Relaxed point defects in KP4N7 (Pnma)

Each is one defect in a periodic cell, named by the atoms that it adds and removes. Nearby atoms may have rearranged, and its site needn't be the most stable one. Unless it was free, the lattice is the bulk crystal's, which may come from another functional.

C in place of one N atom (CK8N55P32, atomic moments summing to 0.6 μB), loosely relaxed in r2SCAN:
96
Lattice="0 0 9.3471 9.8608 0 0 0 12.259 0" pbc="T T T"
N 6.887 11.739 0.547
N 8.749 1.303 0.556
N 8.765 4.834 0.565
N 6.87 6.632 0.553
N 4.332 7.401 0.83
N 4.321 10.99 0.85
P 3.424 6.114 1
P 0.832 7.747 0.961
N 6.246 9.193 0.958
P 0.86 10.671 0.981
P 3.383 12.247 1.023
K 1.503 3.055 1.106
K 6.416 3.068 1.221
P 8.303 6.142 1.303
P 5.807 7.73 1.347
P 5.8 10.655 1.346
P 8.308 12.257 1.311
N 9.198 7.43 1.442
N 1.292 9.204 1.353
N 9.25 11.006 1.492
N 3.828 1.293 1.774
N 3.895 4.814 1.765
C 1.952 6.649 1.789
N 1.957 11.739 1.783
N 7.891 0.525 2.885
N 7.906 5.616 2.889
N 6.024 7.423 2.898
N 6.033 10.96 2.895
N 0.595 1.26 3.182
N 0.615 4.84 3.232
P 4.057 1.601 3.322
N 8.537 3.066 3.287
P 4.078 4.525 3.326
P 1.539 0.008 3.36
P 1.543 6.11 3.411
K 3.442 9.209 3.459
P 6.471 0.007 3.648
K 8.372 9.19 3.568
P 8.98 1.604 3.681
N 3.624 3.065 3.71
P 8.977 4.523 3.69
P 6.479 6.124 3.655
N 5.528 1.258 3.827
N 5.548 4.865 3.846
N 2.962 0.525 4.121
N 2.983 5.598 4.139
N 1.097 7.431 4.137
N 1.105 10.957 4.115
N 8.753 1.299 5.231
N 8.734 4.822 5.238
N 6.898 6.661 5.226
N 6.889 11.737 5.222
N 4.327 7.388 5.534
N 4.321 11.001 5.523
N 6.234 9.196 5.628
P 3.397 6.125 5.702
P 0.875 7.733 5.686
P 0.87 10.657 5.666
P 3.38 12.255 5.696
K 1.495 3.066 5.765
K 6.42 3.053 5.908
P 8.316 6.139 5.99
P 5.803 7.733 6.024
P 5.797 10.658 6.02
P 8.313 12.251 5.983
N 1.313 9.198 6.069
N 9.259 7.389 6.173
N 9.252 10.995 6.157
N 3.82 1.302 6.449
N 3.833 4.81 6.441
N 1.969 6.643 6.462
N 1.955 11.745 6.457
N 7.898 0.521 7.559
N 7.904 5.614 7.566
N 6.042 7.43 7.573
N 6.032 10.958 7.569
N 0.603 1.276 7.857
N 0.613 4.845 7.864
P 1.539 0.018 8.03
P 4.057 1.598 7.999
N 8.539 3.068 7.968
P 4.063 4.514 7.989
P 1.544 6.11 8.029
K 3.424 9.194 8.116
K 8.359 9.199 8.239
P 6.473 0.006 8.319
P 6.473 6.116 8.319
P 8.985 1.607 8.354
N 3.618 3.058 8.395
P 8.991 4.527 8.359
N 5.534 1.26 8.492
N 5.541 4.854 8.478
N 2.967 0.517 8.794
N 2.981 5.595 8.78
N 1.065 7.418 8.753
N 1.086 10.975 8.78
